Relaxed surfaces of SiFe3Co4 (P4/mmm)

Miller indices refer to the conventional cell with roughly a = 4.0 Å, c = 5.6 Å. A slab's termination, or an adsorbate's site, needn't be the most stable one. Unless it was free, the lattice is the bulk crystal's, which may come from another functional.

A (112) slab (24 Co, 18 Fe and 6 Si atoms, net moment 91.6 μB), relaxed in r2SCAN:
48
Lattice="5.649 0 0 0 7.9749 0 0 0 24.1185" pbc="T T F"
Fe 2.825 1.987 7.049
Fe 0 1.982 7.065
Fe 0 5.948 7.078
Si 2.825 5.939 7.114
Co 1.425 3.972 7.188
Co 4.224 3.972 7.188
Co 1.438 7.943 7.15
Co 4.211 7.943 7.15
Fe 0 7.955 9.037
Co 1.412 1.976 9.077
Co 4.237 1.976 9.077
Si 0 3.962 9.061
Fe 2.825 3.963 9.076
Co 1.401 5.954 9.102
Co 4.248 5.954 9.102
Fe 2.825 7.957 9.071
Fe 0 1.965 11.053
Si 2.825 1.968 11.056
Co 1.406 3.955 11.064
Co 4.243 3.955 11.064
Fe 0 5.963 11.073
Fe 2.825 5.958 11.064
Co 1.409 7.958 11.078
Co 4.24 7.958 11.078
Co 1.415 1.962 13.04
Co 4.234 1.962 13.04
Fe 2.825 3.956 13.046
Fe 0 3.962 13.055
Co 1.419 5.964 13.054
Co 4.23 5.964 13.054
Si 0 7.951 13.062
Fe 2.825 7.954 13.065
Fe 0 1.963 15.048
Co 1.423 3.966 15.016
Co 4.226 3.966 15.016
Fe 0 5.957 15.042
Co 1.412 7.943 15.041
Co 4.237 7.943 15.041
Fe 2.825 1.965 15.082
Si 2.825 5.958 15.057
Co 1.4 5.948 16.93
Co 4.249 5.948 16.93
Co 1.387 1.977 16.968
Co 4.262 1.977 16.968
Si 0 3.98 17.004
Fe 2.825 3.972 17.041
Fe 0 7.933 17.069
Fe 2.825 7.938 17.053

A (100) slab (12 Co, 9 Fe and 3 Si atoms, net moment 45.8 μB), relaxed in r2SCAN with the first 8 atoms held:
24
Lattice="3.9945 0 0 0 5.6292 0 0 0 24.1262" pbc="T T F"
Si 0 0 11.064
Co 1.997 1.4 11.064
Fe 0 2.815 11.064
Co 1.997 4.229 11.064
Fe 1.997 0 13.062
Co 0 1.4 13.062
Fe 1.997 2.815 13.062
Co 0 4.229 13.062
Si 0 0 7.08
Co 1.997 1.37 7.137
Fe 0 2.815 7.075
Co 1.997 4.259 7.137
Fe 1.997 2.815 9.028
Fe 1.997 0 9.073
Co 0 1.408 9.086
Co 0 4.221 9.086
Si 0 0 15.05
Co 1.997 1.403 15.046
Co 1.997 4.226 15.046
Fe 0 2.815 15.066
Co 0 1.402 16.936
Co 0 4.227 16.936
Fe 1.997 0 17.061
Fe 1.997 2.815 17.091

A (212) slab (28 Co, 21 Fe and 7 Si atoms, net moment 107.7 μB), relaxed in r2SCAN with the first 24 atoms held:
56
Lattice="6.9024 0 0 -2.3116 8.6276 0 0 0 23.9511" pbc="T T F"
Co 4.577 2.151 10.086
Fe 5.73 4.309 10.09
Co -0.019 6.468 10.094
Fe 1.123 8.623 10.09
Co 1.137 0.305 10.848
Si 2.279 2.46 10.844
Co 3.421 4.615 10.841
Fe 4.575 6.774 10.844
Fe 5.73 0.611 11.598
Co -0.019 2.769 11.602
Fe 1.123 4.924 11.598
Co 2.265 7.08 11.595
Co 3.421 0.917 12.349
Fe 4.575 3.075 12.353
Co -1.174 5.234 12.356
Si -0.032 7.389 12.353
Fe 1.123 1.226 13.107
Co 2.265 3.381 13.103
Fe 3.419 5.539 13.107
Co 4.572 7.698 13.11
Co 5.728 1.535 13.865
Si -0.032 3.69 13.861
Co 1.11 5.845 13.857
Fe 2.263 8.004 13.861
Fe 1.195 3.18 7.132
Co -0.101 1.002 7.231
Fe 3.451 7.481 7.154
Co 2.252 5.293 7.277
Fe -0.028 5.567 7.836
Si 4.55 1.247 7.855
Co 5.793 3.373 7.916
Co 1.179 7.703 7.944
Fe 3.454 3.654 8.495
Fe -1.164 7.987 8.463
Co 2.284 1.529 8.583
Co 4.559 5.852 8.585
Fe 0.006 1.849 9.354
Co 1.145 4.011 9.363
Si 2.284 6.176 9.382
Co 3.441 8.322 9.369
Fe 3.412 1.838 14.631
Co 4.566 3.967 14.556
Fe -1.189 6.136 14.576
Co -0.059 8.296 14.601
Si 6.84 0.026 15.421
Co 1.122 2.157 15.357
Co 3.408 6.488 15.358
Fe 2.25 4.347 15.457
Co -0.072 4.631 16.012
Co 4.501 0.276 16.067
Fe 5.743 2.452 16.114
Fe 1.094 6.733 16.16
Si 4.55 4.865 16.737
Co -1.244 6.982 16.697
Fe 2.217 0.527 16.783
Co 3.45 2.759 16.763

A (213) slab (32 Co, 24 Fe and 8 Si atoms, net moment 123.3 μB), relaxed in r2SCAN with the first 24 atoms held:
64
Lattice="7.9749 0 0 2.0007 8.7049 0 0 0 24.1719" pbc="T T F"
Co 1.985 5.959 10.314
Co 5.962 5.961 10.305
Fe 3.973 7.335 10.633
Fe 7.961 7.335 10.633
Co 3.961 0.006 10.951
Co 7.959 0.004 10.961
Si 1.973 1.38 11.28
Fe 5.96 1.38 11.28
Co 3.961 2.755 11.598
Co 7.959 2.753 11.608
Fe 1.973 4.129 11.927
Fe 5.96 4.129 11.927
Co 3.961 5.505 12.245
Co 7.959 5.503 12.255
Si 1.973 6.878 12.574
Fe 5.96 6.878 12.574
Co 3.961 8.254 12.892
Co 7.959 8.252 12.902
Fe 3.959 0.923 13.22
Fe 7.947 0.923 13.22
Co 1.961 2.299 13.539
Co 5.958 2.297 13.549
Fe 3.959 3.672 13.867
Si 7.947 3.672 13.867
Co 4.051 0.998 7.246
Co 7.867 1.027 7.186
Fe 1.98 2.363 7.419
Si 5.953 2.389 7.506
Co 7.974 3.658 7.808
Co 3.956 3.646 7.851
Fe 1.987 5.039 8.039
Fe 5.951 5.045 8.033
Co 7.951 6.422 8.432
Co 3.977 6.398 8.466
Fe 1.988 7.775 8.653
Si 5.954 7.773 8.682
Co 5.96 0.445 9.011
Co 1.99 0.452 8.971
Fe 7.961 1.82 9.344
Fe 3.965 1.829 9.367
Co 1.977 3.214 9.683
Co 5.958 3.239 9.715
Si 3.97 4.597 9.992
Fe 7.961 4.603 9.965
Co 1.966 5.037 14.179
Co 5.957 5.034 14.161
Fe 3.958 6.424 14.496
Fe 7.952 6.409 14.482
Co 1.961 7.791 14.815
Co 5.966 7.807 14.803
Fe 1.961 0.516 15.288
Si 5.954 0.527 15.271
Co 3.963 1.838 15.441
Co 7.939 1.843 15.422
Fe 1.957 3.212 15.832
Fe 5.971 3.192 15.824
Co 3.964 4.604 16.047
Co 7.944 4.613 16.023
Si 5.967 5.941 16.403
Fe 1.956 5.918 16.473
Co 7.949 7.297 16.621
Co 3.959 7.292 16.654
Fe 9.921 8.641 16.979
Fe 5.973 8.685 16.976

A (312) slab (36 Co, 27 Fe and 9 Si atoms, net moment 139.4 μB), relaxed in r2SCAN:
72
Lattice="7.9749 0 0 -0.028 9.7729 0 0 0 23.3651" pbc="T T F"
Fe 1.99 3.176 7.136
Fe 2.001 8.091 7.143
Co 5.976 0.82 7.173
Si 5.972 3.204 7.221
Co 5.957 5.579 7.228
Fe 5.945 8.067 7.163
Co 1.995 0.8 7.266
Co 1.998 5.657 7.252
Fe 0 1.669 8.146
Fe -0.009 6.542 8.127
Fe 3.988 1.663 8.17
Co 0.003 4.102 8.234
Co 3.967 4.085 8.235
Si 3.985 6.524 8.177
Co -0.017 8.962 8.196
Co 3.971 8.96 8.222
Fe 5.998 0.024 9.35
Si 2.007 0.016 9.411
Co 1.986 2.455 9.405
Co 5.993 2.456 9.444
Fe 1.977 4.889 9.405
Fe 5.983 4.891 9.418
Co 1.991 7.346 9.382
Co 5.962 7.33 9.384
Co 0.011 0.838 10.521
Co 3.996 0.827 10.534
Si -0.001 3.278 10.531
Fe 3.986 3.27 10.526
Co -0.012 5.716 10.539
Co 3.988 5.723 10.541
Fe -0.013 8.158 10.511
Fe 3.977 8.157 10.518
Fe 2.001 1.638 11.683
Fe 5.988 1.638 11.683
Co 1.987 4.075 11.7
Co 5.985 4.084 11.712
Fe 1.987 6.525 11.683
Si 5.974 6.525 11.683
Co 1.987 8.974 11.665
Co 5.964 8.965 11.653
Fe 0.015 0.007 12.839
Si 4.003 -0.001 12.834
Co 0.005 2.45 12.831
Co 3.99 2.438 12.844
Fe -0.003 4.893 12.847
Co -0.015 7.327 12.824
Co 3.985 7.334 12.827
Fe 3.987 4.892 12.854
Co 5.983 0.821 13.921
Fe 5.965 8.158 13.948
Co 2.015 0.822 13.96
Si 1.995 3.261 13.954
Fe 5.979 3.252 14.016
Co 1.983 5.703 13.983
Co 5.986 5.72 13.981
Fe 1.996 8.16 13.96
Co 0.003 4.09 15.143
Co 3.97 8.948 15.131
Co 0.007 8.965 15.13
Fe 0.013 1.614 15.196
Fe 4.002 1.607 15.219
Co 3.991 4.088 15.169
Si -0.011 6.526 15.188
Fe 3.982 6.508 15.238
Si 6.004 0.073 16.144
Co 2.006 2.477 16.099
Co 1.976 7.392 16.114
Co 5.992 7.471 16.137
Fe 2.011 0.101 16.229
Co 6 2.456 16.192
Fe 1.973 4.959 16.222
Fe 6.004 4.982 16.202

A (213) slab (32 Co, 24 Fe and 8 Si atoms, net moment 123.4 μB), relaxed in r2SCAN with the first 26 atoms held:
64
Lattice="7.9749 0 0 2.0007 8.7049 0 0 0 24.5002" pbc="T T F"
Co 1.985 5.959 10.314
Co 5.962 5.961 10.305
Fe 3.973 7.335 10.633
Fe 7.961 7.335 10.633
Co 3.961 0.006 10.951
Co 7.959 0.004 10.961
Si 1.973 1.38 11.28
Fe 5.96 1.38 11.28
Co 3.961 2.755 11.598
Co 7.959 2.753 11.608
Fe 1.973 4.129 11.927
Fe 5.96 4.129 11.927
Co 3.961 5.505 12.245
Co 7.959 5.503 12.255
Si 1.973 6.878 12.574
Fe 5.96 6.878 12.574
Co 3.961 8.254 12.892
Co 7.959 8.252 12.902
Fe 3.959 0.923 13.22
Fe 7.947 0.923 13.22
Co 1.961 2.299 13.539
Co 5.958 2.297 13.549
Fe 3.959 3.672 13.867
Si 7.947 3.672 13.867
Co 1.961 5.048 14.186
Co 5.958 5.046 14.196
Co 7.852 1.04 7.223
Fe 2.04 2.374 7.441
Si 5.905 2.401 7.548
Co 7.989 3.641 7.813
Co 3.973 3.707 7.895
Fe 1.986 5.053 8.048
Fe 5.968 5.069 8.035
Co 7.949 6.437 8.439
Co 3.993 6.417 8.463
Fe 1.988 7.771 8.649
Si 5.948 7.806 8.711
Co 5.971 0.444 9.013
Co 1.956 0.456 9.013
Fe 3.977 1.748 9.202
Fe 7.966 1.832 9.364
Co 1.995 3.209 9.682
Co 5.957 3.243 9.728
Si 3.97 4.6 10.011
Fe 7.964 4.599 9.963
Fe 3.958 6.422 14.515
Fe 7.952 6.401 14.48
Co 1.952 7.789 14.816
Co 5.969 7.805 14.802
Fe 1.962 0.473 15.186
Si 5.95 0.536 15.299
Co 7.949 1.847 15.465
Co 3.946 1.851 15.49
Fe 5.973 3.194 15.825
Fe 1.948 3.252 15.805
Co 7.944 4.615 16.04
Co 3.962 4.608 16.062
Si 5.952 5.956 16.426
Fe 1.963 5.931 16.492
Co 7.944 7.27 16.616
Co 3.957 7.348 16.693
Fe 9.867 8.628 17
Fe 6.019 8.656 17.008
Co 1.958 1.344 17.308

A (113) slab (28 Co, 21 Fe and 7 Si atoms, net moment 107.9 μB), relaxed in r2SCAN with the first 20 atoms held:
56
Lattice="5.649 0 0 2.8245 10.1729 0 0 0 24.6957" pbc="T T F"
Co 1.412 5.066 10.581
Co 4.237 5.066 10.581
Fe 2.825 7.025 10.977
Fe 5.649 7.025 10.977
Co 4.237 8.984 11.374
Co 7.061 8.984 11.374
Si 2.825 0.762 11.759
Fe 5.649 0.762 11.759
Co 1.412 2.713 12.144
Co 4.237 2.713 12.144
Fe 2.825 4.672 12.54
Fe 5.649 4.672 12.54
Co 4.237 6.631 12.937
Co 7.061 6.631 12.937
Si 2.825 8.583 13.322
Fe 5.649 8.583 13.322
Co 1.412 0.361 13.707
Co 4.237 0.361 13.707
Fe 2.825 2.32 14.103
Fe 5.649 2.32 14.103
Fe 2.825 7.806 7.143
Si 5.649 7.911 7.212
Co 4.23 9.761 7.55
Co 7.068 9.761 7.55
Fe 2.825 1.57 7.806
Fe 5.649 1.571 7.855
Co 1.413 3.487 8.359
Co 4.236 3.487 8.359
Fe 5.649 5.471 8.516
Si 2.825 5.396 8.632
Co 4.217 7.382 9.038
Co 7.081 7.382 9.038
Fe 2.825 9.379 9.405
Fe 5.649 9.386 9.425
Co 1.414 1.164 9.816
Co 4.235 1.164 9.816
Fe 2.825 3.102 10.198
Si 5.649 3.122 10.198
Co 1.403 4.288 14.47
Co 4.246 4.288 14.47
Fe 2.825 6.242 14.88
Si 5.649 6.239 14.891
Co 4.235 8.183 15.238
Co 7.063 8.183 15.238
Fe 5.649 0.003 15.704
Fe 5.649 10.163 15.71
Co 1.427 1.955 16.024
Co 4.222 1.955 16.024
Si 2.825 3.917 16.416
Fe 5.649 3.914 16.429
Co 4.22 5.858 16.741
Co 7.078 5.858 16.741
Fe 2.825 7.804 17.212
Fe 5.649 7.781 17.17
Co 4.246 9.712 17.522
Co 7.052 9.712 17.522

A (111) slab (20 Co, 15 Fe and 5 Si atoms, net moment 77.5 μB), relaxed in r2SCAN with the first 16 atoms held:
40
Lattice="5.649 0 0 2.8245 6.2981 0 0 0 26.1347" pbc="T T F"
Si 2.825 3.765 10.857
Fe 5.649 3.765 10.857
Co 1.412 1.88 11.491
Co 4.237 1.88 11.491
Fe 2.825 6.28 12.119
Fe 5.649 6.28 12.119
Co 4.237 4.383 12.747
Co 7.061 4.383 12.747
Fe 2.825 2.498 13.381
Si 5.649 2.498 13.381
Co 1.412 0.613 14.016
Co 4.237 0.613 14.016
Fe 2.825 5.014 14.644
Fe 5.649 5.014 14.644
Co 1.412 3.116 15.272
Co 4.237 3.116 15.272
Fe 2.825 2.512 7.125
Fe 5.649 2.504 7.163
Co 1.431 0.691 7.769
Co 4.218 0.691 7.769
Fe 2.825 5.041 8.259
Si 5.649 5.069 8.324
Co 4.238 3.17 8.962
Co 7.06 3.17 8.962
Fe 5.649 1.233 9.585
Fe 2.825 1.261 9.614
Co 4.232 5.638 10.226
Co 7.066 5.638 10.226
Fe 5.649 1.247 15.929
Si 2.825 1.26 15.947
Co 4.25 5.649 16.492
Co 7.048 5.649 16.492
Fe 2.825 3.719 17.19
Fe 5.649 3.746 17.241
Co 1.396 1.846 17.765
Co 4.253 1.846 17.765
Si 2.825 6.269 18.35
Fe 5.649 6.249 18.393
Co 4.191 4.439 18.934
Co 7.107 4.439 18.934

A (114) slab (36 Co, 27 Fe and 9 Si atoms, net moment 139.3 μB), relaxed in r2SCAN:
72
Lattice="5.649 0 0 0 12.6227 0 0 0 25.489" pbc="T T F"
Co 1.404 12.015 7.198
Co 4.245 12.015 7.198
Fe 2.825 1.249 7.724
Fe 0 1.257 7.781
Fe 2.825 7.522 7.769
Si 0 7.618 7.846
Co 1.424 9.433 8.366
Co 4.225 9.433 8.366
Co 1.418 3.108 8.461
Co 4.231 3.108 8.461
Fe 0 5.06 8.834
Fe 0 11.339 8.932
Fe 2.825 11.35 8.946
Si 2.825 4.968 8.957
Co 1.413 0.623 9.649
Co 4.236 0.623 9.649
Co 1.433 6.897 9.597
Co 4.216 6.897 9.597
Si 0 2.521 10.238
Fe 2.825 2.499 10.246
Fe 0 8.836 10.218
Fe 2.825 8.832 10.194
Co 1.4 4.409 10.852
Co 4.249 4.409 10.852
Co 1.411 10.719 10.88
Co 4.238 10.719 10.88
Fe 0 6.296 11.464
Fe 2.825 6.287 11.486
Fe 0 12.595 11.495
Si 2.825 12.601 11.501
Co 1.404 1.869 12.13
Co 4.245 1.869 12.13
Co 1.416 8.186 12.111
Co 4.233 8.186 12.111
Fe 0 3.766 12.745
Fe 2.825 3.766 12.745
Si 0 10.077 12.745
Fe 2.825 10.077 12.745
Co 1.404 5.662 13.359
Co 4.245 5.662 13.359
Co 1.416 11.967 13.378
Co 4.233 11.967 13.378
Fe 0 1.235 14.025
Fe 2.825 1.245 14.003
Fe 0 7.559 13.994
Si 2.825 7.552 13.988
Co 1.4 3.122 14.637
Co 4.249 3.122 14.637
Co 1.411 9.435 14.609
Co 4.238 9.435 14.609
Fe 2.825 5.032 15.243
Si 0 5.01 15.251
Fe 0 11.318 15.271
Fe 2.825 11.321 15.295
Co 1.413 6.908 15.84
Co 4.236 6.908 15.84
Co 1.433 0.634 15.892
Co 4.216 0.634 15.892
Si 2.825 2.563 16.532
Fe 2.825 8.803 16.543
Fe 0 8.815 16.557
Fe 0 2.471 16.655
Co 1.418 4.423 17.028
Co 4.231 4.423 17.028
Co 1.424 10.721 17.123
Co 4.225 10.721 17.123
Si 0 12.536 17.643
Fe 2.825 0.01 17.72
Fe 0 6.274 17.708
Fe 2.825 6.282 17.765
Co 1.404 8.139 18.291
Co 4.245 8.139 18.291

A (211) slab (28 Co, 21 Fe and 7 Si atoms, net moment 108.3 μB), relaxed in r2SCAN with the first 22 atoms held:
56
Lattice="6.9024 0 0 -2.2792 7.6423 0 0 0 26.0589" pbc="T T F"
Co 6.889 0.008 10.899
Co 5.76 3.823 10.903
Fe 3.451 3.132 11.327
Si 2.312 6.953 11.327
Co 1.142 2.441 11.75
Co 0.014 6.255 11.755
Fe 5.747 1.743 12.178
Fe 4.607 5.564 12.178
Co 3.449 1.045 12.606
Co 2.298 4.873 12.602
Fe 1.14 0.355 13.029
Si 0 4.176 13.029
Co 4.605 3.478 13.457
Co 3.454 7.306 13.453
Fe 2.295 2.787 13.881
Fe 1.156 6.608 13.881
Co -0.014 2.096 14.304
Co -1.142 5.91 14.309
Si 4.591 1.398 14.732
Fe 3.451 5.22 14.732
Co 2.293 0.701 15.16
Co 1.142 4.529 15.156
Fe 0.127 6.247 7.218
Co 4.626 5.558 7.594
Co 5.982 1.796 7.655
Fe 3.492 1.058 7.949
Si 2.327 4.857 7.987
Co 1.157 0.326 8.375
Co 0.006 4.175 8.397
Fe 4.586 3.483 8.722
Fe 3.463 7.29 8.721
Co 2.312 2.781 9.196
Co 1.182 6.629 9.234
Fe -1.148 5.903 9.6
Si 0.044 2.097 9.671
Co 4.61 1.393 10.057
Co 3.451 5.228 10.083
Fe 2.294 0.707 10.467
Fe 1.154 4.517 10.467
Fe 6.888 0.027 15.593
Fe 5.753 3.822 15.589
Co 3.446 3.135 15.967
Co 2.301 6.962 15.992
Si 0 6.251 16.402
Fe 1.133 2.422 16.478
Co 5.722 1.742 16.824
Co 4.583 5.584 16.822
Fe 2.304 4.881 17.341
Fe 3.458 1.05 17.358
Co 1.142 0.295 17.668
Co -0.035 4.189 17.656
Si 4.576 3.473 18.037
Fe 3.409 7.319 18.129
Co 1.094 6.583 18.391
Co 2.188 2.76 18.489
Fe -1.273 5.852 18.855

A (102) slab (20 Co, 15 Fe and 5 Si atoms, net moment 77.6 μB), relaxed in r2SCAN with the first 16 atoms held:
40
Lattice="3.9945 0 0 0 9.773 0 0 0 24.505" pbc="T T F"
Co 0 0.803 10.533
Si 0 3.242 10.527
Co 0 5.682 10.521
Fe 0 8.129 10.527
Fe 1.997 1.61 11.677
Co 1.997 4.049 11.672
Fe 1.997 6.496 11.677
Co 1.997 8.944 11.683
Co 0 2.416 12.822
Fe 0 4.864 12.828
Co 0 7.311 12.833
Si 0 9.75 12.828
Co 1.997 0.784 13.972
Fe 1.997 3.231 13.978
Co 1.997 5.678 13.984
Fe 1.997 8.117 13.978
Fe 1.997 3.169 7.128
Fe 1.997 8.033 7.142
Co 1.997 0.775 7.196
Co 1.997 5.597 7.269
Fe 0 1.644 8.148
Si 0 6.519 8.136
Co 0 4.09 8.216
Co 0 8.924 8.209
Co 1.997 2.437 9.396
Fe 1.997 4.851 9.412
Co 1.997 7.313 9.388
Fe 1.997 9.767 9.359
Fe 0 1.594 15.121
Co 0 4.067 15.063
Si 0 6.482 15.11
Co 0 8.931 15.117
Co 1.997 2.41 16.261
Co 1.997 7.278 16.276
Fe 1.997 4.819 16.357
Fe 1.997 9.72 16.377
Co 0 0.867 17.315
Si 0 3.306 17.275
Co 0 5.678 17.269
Fe 0 8.17 17.339

A (210) slab (24 Co, 18 Fe and 6 Si atoms, net moment 92.7 μB), relaxed in r2SCAN with the first 16 atoms held:
48
Lattice="5.6292 0 0 0 8.9319 0 0 0 23.9651" pbc="T T F"
Co 1.4 2.68 10.643
Co 4.229 2.68 10.643
Si 0 7.146 10.643
Fe 2.815 7.146 10.643
Fe 0 0.893 11.536
Fe 2.815 0.893 11.536
Co 1.4 5.359 11.536
Co 4.229 5.359 11.536
Si 0 3.573 12.429
Fe 2.815 3.573 12.429
Co 1.4 8.039 12.429
Co 4.229 8.039 12.429
Co 1.4 1.786 13.322
Co 4.229 1.786 13.322
Fe 0 6.252 13.322
Fe 2.815 6.252 13.322
Co 1.361 0.924 7.23
Co 4.268 0.924 7.23
Si 0 5.328 7.229
Fe 2.815 5.373 7.174
Fe 0 8.032 7.871
Fe 2.815 8.121 7.906
Co 1.405 3.584 8.002
Co 4.224 3.584 8.002
Fe 2.815 1.79 8.834
Si 0 1.805 8.882
Co 1.412 6.274 8.871
Co 4.217 6.274 8.871
Fe 0 4.459 9.74
Fe 2.815 4.455 9.729
Co 1.395 8.912 9.759
Co 4.234 8.912 9.759
Si 0 0.012 14.201
Fe 2.815 0.016 14.221
Co 1.408 4.475 14.191
Co 4.221 4.475 14.191
Fe 0 2.671 15.133
Co 1.4 7.13 15.119
Co 4.229 7.13 15.119
Fe 2.815 2.668 15.185
Co 1.383 0.832 15.956
Co 4.246 0.832 15.956
Si 0 5.329 15.993
Fe 2.815 5.332 16.004
Co 1.37 3.578 16.78
Co 4.259 3.578 16.78
Fe 0 8.012 16.826
Fe 2.815 8.102 16.824

A (311) slab (36 Co, 27 Fe and 9 Si atoms, net moment 139.3 μB), relaxed in r2SCAN with the first 26 atoms held:
72
Lattice="6.9024 0 0 0.0324 10.5577 0 0 0 25.2326" pbc="T T F"
Co 3.449 0.002 10.768
Co 6.916 5.28 10.768
Fe 4.607 4.53 11.074
Fe 1.172 9.809 11.074
Co 2.298 3.78 11.381
Co 5.765 9.059 11.381
Si 6.902 3.023 11.69
Fe 3.467 8.301 11.69
Co 4.605 2.265 12
Co 1.17 7.544 12
Fe 2.295 1.515 12.307
Fe 5.763 6.794 12.307
Co 6.889 0.765 12.613
Co 3.454 6.044 12.613
Si 4.591 0.007 12.923
Fe 1.156 5.286 12.923
Co 5.76 4.528 13.233
Co 2.325 9.807 13.233
Fe 3.451 3.778 13.539
Fe 6.919 9.057 13.539
Co 1.142 3.028 13.846
Co 4.609 8.307 13.846
Fe 5.747 2.27 14.155
Si 2.312 7.549 14.155
Co 3.449 1.513 14.465
Co 6.916 6.792 14.465
Co 3.619 9.077 7.282
Fe 1.302 8.299 7.425
Fe 4.698 3.001 7.511
Co 2.331 2.234 7.773
Co 5.739 7.585 7.821
Fe 3.492 6.771 8.014
Si 0.028 1.512 8.061
Co 4.616 0.795 8.346
Co 1.181 6.089 8.405
Fe 5.774 5.317 8.533
Fe 2.293 0.01 8.589
Co 3.462 4.512 8.91
Co 0.055 9.812 8.914
Fe 1.113 3.79 9.121
Si 4.673 9.089 9.286
Co 5.757 3.035 9.569
Co 2.343 8.298 9.558
Fe 3.437 2.262 9.826
Fe 6.924 7.546 9.832
Co 1.144 1.527 10.187
Co 4.611 6.785 10.165
Fe 5.752 0.759 10.448
Si 2.313 6.019 10.463
Fe 1.148 0.786 14.791
Fe 4.606 6.052 14.787
Co 5.733 0.01 15.066
Co 2.304 5.29 15.068
Si 6.902 4.54 15.347
Fe 3.465 9.807 15.382
Co 1.136 9.063 15.624
Co 4.598 3.776 15.688
Fe 2.331 3.013 16.103
Fe 5.742 8.271 16.056
Co 6.866 2.274 16.308
Co 3.438 7.555 16.297
Si 4.585 1.49 16.637
Fe 1.159 6.775 16.671
Co 2.304 0.727 16.865
Co 5.751 5.987 16.874
Fe 6.864 0.016 17.191
Fe 3.411 5.272 17.23
Co 1.086 4.538 17.365
Co 4.551 9.767 17.468
Fe 5.667 3.76 17.739
Si 2.215 9.067 17.693
Co 6.872 8.322 18.065

A (311) slab (36 Co, 27 Fe and 9 Si atoms, net moment 140.5 μB), relaxed in r2SCAN with the first 28 atoms held:
72
Lattice="6.9024 0 0 0.0324 10.5577 0 0 0 24.926" pbc="T T F"
Co 4.605 0.754 10.461
Co 1.17 6.033 10.461
Fe 2.295 0.004 10.768
Fe 5.763 5.282 10.768
Co 3.454 4.532 11.074
Co 6.921 9.811 11.074
Fe 1.156 3.775 11.384
Si 4.623 9.054 11.384
Co 5.76 3.017 11.693
Co 2.325 8.296 11.693
Fe 3.451 2.267 12
Fe 6.919 7.546 12
Co 1.142 1.517 12.307
Co 4.609 6.796 12.307
Fe 5.747 0.759 12.616
Si 2.312 6.038 12.616
Co 3.449 0.002 12.926
Co 6.916 5.28 12.926
Fe 4.607 4.53 13.233
Fe 1.172 9.809 13.233
Co 2.298 3.78 13.539
Co 5.765 9.059 13.539
Si 6.902 3.023 13.849
Fe 3.467 8.301 13.849
Co 4.605 2.265 14.158
Co 1.17 7.544 14.158
Fe 2.295 1.515 14.465
Fe 5.763 6.794 14.465
Fe 5.81 3.752 7.165
Fe 2.441 9.042 7.215
Co 0.07 8.263 7.48
Co 3.505 3.037 7.556
Fe 1.172 2.28 7.721
Si 4.694 7.55 7.745
Co 5.763 1.576 8.108
Co 2.42 6.829 8.054
Fe 3.468 0.781 8.248
Fe 0.026 6.025 8.281
Co 1.16 0.006 8.593
Co 4.632 5.29 8.608
Fe 5.743 9.824 8.805
Si 2.299 4.563 8.885
Co 0.023 3.773 9.24
Co 3.487 9.063 9.272
Fe 1.164 8.294 9.517
Fe 4.613 3.022 9.56
Co 2.294 2.275 9.852
Co 5.78 7.552 9.877
Si 6.903 1.491 10.161
Fe 3.476 6.789 10.157
Co 6.896 0.774 14.756
Co 3.455 6.035 14.763
Si 4.595 0.017 15.073
Fe 1.154 5.286 15.083
Co 5.732 4.531 15.323
Co 2.319 9.801 15.378
Fe 3.434 3.738 15.746
Fe 6.879 9.05 15.678
Co 1.133 3.029 15.988
Co 4.583 8.302 16.003
Si 2.337 7.497 16.344
Fe 5.761 2.236 16.376
Co 3.456 1.463 16.584
Co 0.044 6.792 16.59
Fe 1.114 0.764 16.937
Fe 4.603 6.038 16.881
Co 5.785 10.539 17.126
Co 2.254 5.224 17.172
Si 6.815 4.549 17.386
Fe 3.379 9.778 17.478
Co 1.044 9.008 17.676
Co 4.563 3.79 17.759

A (301) slab (32 Co, 24 Fe and 8 Si atoms, net moment 123.2 μB), relaxed in r2SCAN with the first 24 atoms held:
64
Lattice="3.9945 0 0 0 17.3536 0 0 0 24.1835" pbc="T T F"
Co 1.997 5.921 10.309
Co 0 14.612 10.313
Fe 0 7.298 10.635
Fe 1.997 15.974 10.635
Co 1.997 8.674 10.96
Co 0 17.337 10.957
Fe 1.997 1.36 11.283
Si 0 10.037 11.283
Co 0 2.736 11.608
Co 1.997 11.399 11.605
Fe 1.997 4.099 11.931
Fe 0 12.776 11.931
Co 0 5.462 12.253
Co 1.997 14.152 12.256
Fe 1.997 6.838 12.578
Si 0 15.515 12.578
Co 0 8.214 12.904
Co 1.997 16.877 12.901
Fe 0 0.9 13.226
Fe 1.997 9.577 13.226
Co 0 10.94 13.549
Co 1.997 2.276 13.552
Si 0 3.639 13.874
Fe 1.997 12.316 13.874
Co 0 0.927 7.217
Co 1.997 9.747 7.194
Fe 1.997 2.374 7.434
Si 0 11.044 7.467
Co 1.997 12.314 7.787
Co 0 3.652 7.87
Fe 1.997 5.014 8.04
Fe 0 13.694 8.06
Co 1.997 15.086 8.418
Co 0 6.346 8.474
Fe 1.997 7.712 8.634
Si 0 16.423 8.712
Co 1.997 0.434 8.986
Co 0 9.132 8.977
Fe 0 1.807 9.336
Fe 1.997 10.483 9.373
Co 1.997 3.196 9.691
Co 0 11.88 9.706
Si 0 4.567 10.014
Fe 1.997 13.252 9.966
Co 1.997 4.998 14.188
Co 0 13.675 14.17
Fe 0 6.373 14.504
Fe 1.997 15.053 14.489
Co 1.997 7.758 14.824
Co 0 16.413 14.807
Fe 1.997 0.474 15.301
Si 0 9.211 15.291
Co 0 1.809 15.443
Co 1.997 10.491 15.438
Fe 1.997 3.169 15.842
Fe 0 11.838 15.834
Co 0 4.57 16.021
Co 1.997 13.244 16.054
Si 0 14.533 16.438
Fe 1.997 5.895 16.484
Co 0 7.294 16.626
Co 1.997 15.868 16.66
Fe 1.997 8.637 16.993
Fe 0 17.24 16.974
